Relaxed structures from a DFT study of N on Si's site next to a vacancy of Si in Si (Fd-3m)

They can include metastable forms, forms that only their symmetry keeps from distorting, and reference structures, such as a clean host or a free molecule. Many lattices were held, and may come from another functional. Learned potentials proposed many of the starting structures, and made any amorphous part.

A supercell with the defect (1 N and 62 Si atoms, charge +1), relaxed in r2SCAN:
63
Lattice="10.8884 0 0 0 0 10.8885 0 -10.8885 0" pbc="T T T"
Si 5.986 -10.348 0.328
Si 0.732 -10.25 0.652
Si 3.403 -7.488 0.681
Si 8.827 -7.505 0.673
Si 0.652 -4.794 0.73
Si 6.083 -4.712 0.651
Si 8.847 -2.041 0.681
Si 4.768 -8.944 1.908
Si 7.389 -0.677 1.907
Si 10.218 -8.872 2.033
Si 7.46 -6.113 2.033
Si 2.027 -6.165 2.057
Si 4.707 -3.454 2.091
Si 10.169 -3.418 2.057
Si 1.989 -0.735 2.094
Si 8.804 -10.228 3.337
Si 6.105 -7.528 3.337
Si 6.082 -2.014 3.35
Si 3.431 -10.25 3.351
Si 0.668 -7.517 3.416
Si 3.352 -4.795 3.433
Si 8.816 -4.776 3.415
Si 0.649 -2.091 3.435
Si 7.502 -8.829 4.717
Si 2.05 -8.873 4.754
Si 4.778 -6.139 4.776
Si 10.207 -6.126 4.765
Si 2.025 -3.419 4.804
Si 7.459 -3.394 4.753
Si 4.77 -0.675 4.766
Si 10.193 -0.665 4.777
Si 6.153 -10.179 6.088
Si 3.41 -7.506 6.145
Si 8.853 -7.48 6.118
Si 3.402 -2.043 6.125
Si 8.825 -2.033 6.145
Si 0.744 -10.229 6.166
Si 0.667 -4.777 6.158
Si 6.104 -4.7 6.165
Si 4.814 -8.851 7.487
Si 10.254 -8.83 7.468
Si 2.049 -6.115 7.514
Si 7.503 -6.078 7.468
Si 10.216 -3.394 7.513
Si 7.482 -0.628 7.488
Si 4.768 -3.269 7.581
Si 2.176 -0.676 7.581
Si 8.881 -10.178 8.817
Si 6.155 -7.452 8.816
Si 0.745 -7.529 8.869
Si 3.434 -4.714 8.888
Si 8.804 -4.7 8.869
Si 0.732 -2.012 8.888
Si 3.754 -10.348 8.987
Si 5.984 -1.69 8.987
N 5.094 -0.35 9.878
Si 2.176 -8.944 10.205
Si 7.484 -8.849 10.157
Si 4.772 -6.13 10.201
Si 10.195 -6.137 10.194
Si 7.389 -3.268 10.205
Si 10.204 -0.672 10.2
Si 1.992 -3.454 10.261

A supercell with the defect (1 N and 62 Si atoms, charge +1), relaxed in HSE06:
63
Lattice="10.8884 0 0 0 0 10.8885 0 -10.8885 0" pbc="T T T"
Si 5.987 -10.346 0.32
Si 0.733 -10.25 0.649
Si 6.082 -4.711 0.648
Si 3.403 -7.488 0.68
Si 8.826 -7.506 0.675
Si 0.644 -4.801 0.737
Si 8.845 -2.042 0.681
Si 4.77 -8.944 1.902
Si 7.388 -0.674 1.902
Si 10.22 -8.874 2.032
Si 7.457 -6.111 2.032
Si 2.025 -6.168 2.058
Si 4.708 -3.463 2.101
Si 10.165 -3.419 2.058
Si 1.981 -0.734 2.103
Si 3.435 -10.25 3.35
Si 8.804 -10.229 3.336
Si 6.103 -7.529 3.336
Si 6.082 -2.01 3.349
Si 0.666 -7.52 3.418
Si 3.346 -4.802 3.44
Si 8.812 -4.778 3.418
Si 0.642 -2.098 3.441
Si 7.504 -8.828 4.714
Si 2.052 -8.876 4.752
Si 4.778 -6.141 4.778
Si 10.207 -6.125 4.765
Si 2.024 -3.42 4.807
Si 7.457 -3.392 4.752
Si 4.771 -0.674 4.767
Si 10.192 -0.666 4.778
Si 6.155 -10.177 6.086
Si 3.409 -7.508 6.147
Si 8.853 -7.48 6.118
Si 3.402 -2.042 6.126
Si 8.824 -2.034 6.146
Si 0.745 -10.231 6.167
Si 0.665 -4.778 6.161
Si 6.102 -4.699 6.167
Si 4.818 -8.848 7.486
Si 10.258 -8.828 7.466
Si 2.051 -6.114 7.515
Si 7.505 -6.075 7.466
Si 10.218 -3.393 7.515
Si 7.485 -0.625 7.486
Si 4.769 -3.265 7.582
Si 2.18 -0.675 7.582
Si 8.884 -10.176 8.815
Si 6.157 -7.45 8.815
Si 0.745 -7.53 8.87
Si 3.436 -4.713 8.889
Si 8.803 -4.699 8.87
Si 0.732 -2.009 8.889
Si 3.763 -10.346 8.984
Si 5.986 -1.681 8.984
N 5.098 -0.346 9.874
Si 2.18 -8.945 10.202
Si 7.487 -8.847 10.154
Si 4.773 -6.131 10.2
Si 10.194 -6.139 10.195
Si 7.388 -3.264 10.203
Si 10.203 -0.672 10.2
Si 1.982 -3.464 10.261

A supercell with the defect (1 N and 62 Si atoms, charge +1), relaxed in PBEsol:
63
Lattice="10.8884 0 0 0 0 10.8885 0 -10.8885 0" pbc="T T T"
Si 5.985 -10.348 0.324
Si 0.738 -10.253 0.653
Si 3.401 -7.487 0.681
Si 8.827 -7.504 0.677
Si 0.65 -4.795 0.732
Si 6.08 -4.707 0.652
Si 8.846 -2.043 0.681
Si 4.771 -8.948 1.902
Si 7.385 -0.673 1.902
Si 10.221 -8.877 2.033
Si 7.455 -6.11 2.034
Si 2.024 -6.168 2.059
Si 4.685 -3.438 2.076
Si 10.165 -3.42 2.059
Si 2.005 -0.757 2.08
Si 3.432 -10.253 3.346
Si 8.802 -10.233 3.333
Si 6.1 -7.53 3.333
Si 6.079 -2.013 3.345
Si 0.667 -7.521 3.419
Si 3.351 -4.796 3.434
Si 8.811 -4.777 3.419
Si 0.648 -2.092 3.435
Si 7.503 -8.829 4.712
Si 2.051 -8.878 4.752
Si 4.781 -6.139 4.776
Si 10.206 -6.126 4.766
Si 2.023 -3.421 4.807
Si 7.454 -3.392 4.752
Si 4.769 -0.675 4.768
Si 10.192 -0.662 4.777
Si 6.154 -10.179 6.087
Si 3.407 -7.506 6.146
Si 8.852 -7.481 6.118
Si 3.4 -2.044 6.126
Si 8.826 -2.036 6.146
Si 0.748 -10.234 6.168
Si 0.665 -4.779 6.162
Si 6.099 -4.696 6.168
Si 4.814 -8.85 7.487
Si 10.259 -8.828 7.465
Si 2.049 -6.113 7.519
Si 7.504 -6.074 7.465
Si 10.219 -3.394 7.518
Si 7.484 -0.628 7.488
Si 4.771 -3.265 7.586
Si 2.179 -0.673 7.587
Si 8.884 -10.176 8.816
Si 6.157 -7.451 8.815
Si 0.747 -7.531 8.872
Si 3.434 -4.709 8.892
Si 8.801 -4.697 8.872
Si 0.737 -2.013 8.893
Si 3.758 -10.349 8.987
Si 5.984 -1.685 8.987
N 5.096 -0.348 9.876
Si 2.18 -8.948 10.2
Si 7.486 -8.848 10.158
Si 4.773 -6.132 10.201
Si 10.195 -6.137 10.19
Si 7.384 -3.264 10.2
Si 10.203 -0.672 10.202
Si 2.007 -3.44 10.284

A supercell with the defect (1 N and 62 Si atoms, charge +1), relaxed in RPBE:
63
Lattice="10.8884 0 0 0 0 10.8885 0 -10.8885 0" pbc="T T T"
Si 5.986 -10.347 0.336
Si 0.742 -10.261 0.655
Si 3.402 -7.488 0.682
Si 8.831 -7.501 0.673
Si 0.657 -4.788 0.728
Si 6.071 -4.702 0.654
Si 8.846 -2.042 0.682
Si 4.77 -8.947 1.909
Si 7.386 -0.675 1.908
Si 10.223 -8.879 2.031
Si 7.454 -6.108 2.031
Si 2.025 -6.166 2.058
Si 4.655 -3.417 2.054
Si 10.168 -3.419 2.058
Si 2.027 -0.786 2.056
Si 3.429 -10.262 3.34
Si 8.804 -10.231 3.334
Si 6.103 -7.528 3.334
Si 6.069 -2.016 3.339
Si 0.667 -7.52 3.417
Si 3.353 -4.79 3.429
Si 8.812 -4.776 3.417
Si 0.655 -2.091 3.429
Si 2.052 -8.88 4.749
Si 7.504 -8.829 4.715
Si 7.452 -3.391 4.748
Si 4.782 -6.135 4.772
Si 10.206 -6.126 4.766
Si 2.023 -3.421 4.806
Si 4.769 -0.675 4.767
Si 10.197 -0.662 4.772
Si 6.154 -10.179 6.087
Si 3.411 -7.504 6.142
Si 8.853 -7.48 6.118
Si 3.401 -2.043 6.127
Si 8.828 -2.033 6.141
Si 0.747 -10.232 6.167
Si 0.666 -4.778 6.162
Si 6.1 -4.697 6.166
Si 4.812 -8.85 7.487
Si 10.257 -8.829 7.467
Si 2.051 -6.112 7.519
Si 7.504 -6.075 7.467
Si 10.22 -3.392 7.519
Si 7.482 -0.631 7.487
Si 4.769 -3.269 7.585
Si 2.175 -0.675 7.586
Si 8.883 -10.177 8.816
Si 6.156 -7.45 8.815
Si 0.748 -7.53 8.871
Si 3.431 -4.705 8.899
Si 8.803 -4.697 8.872
Si 0.741 -2.014 8.9
Si 3.748 -10.348 8.987
Si 5.985 -1.696 8.987
N 5.079 -0.366 9.894
Si 2.176 -8.947 10.203
Si 7.486 -8.847 10.16
Si 4.772 -6.13 10.201
Si 10.2 -6.133 10.19
Si 7.386 -3.269 10.204
Si 10.204 -0.672 10.201
Si 2.03 -3.417 10.31
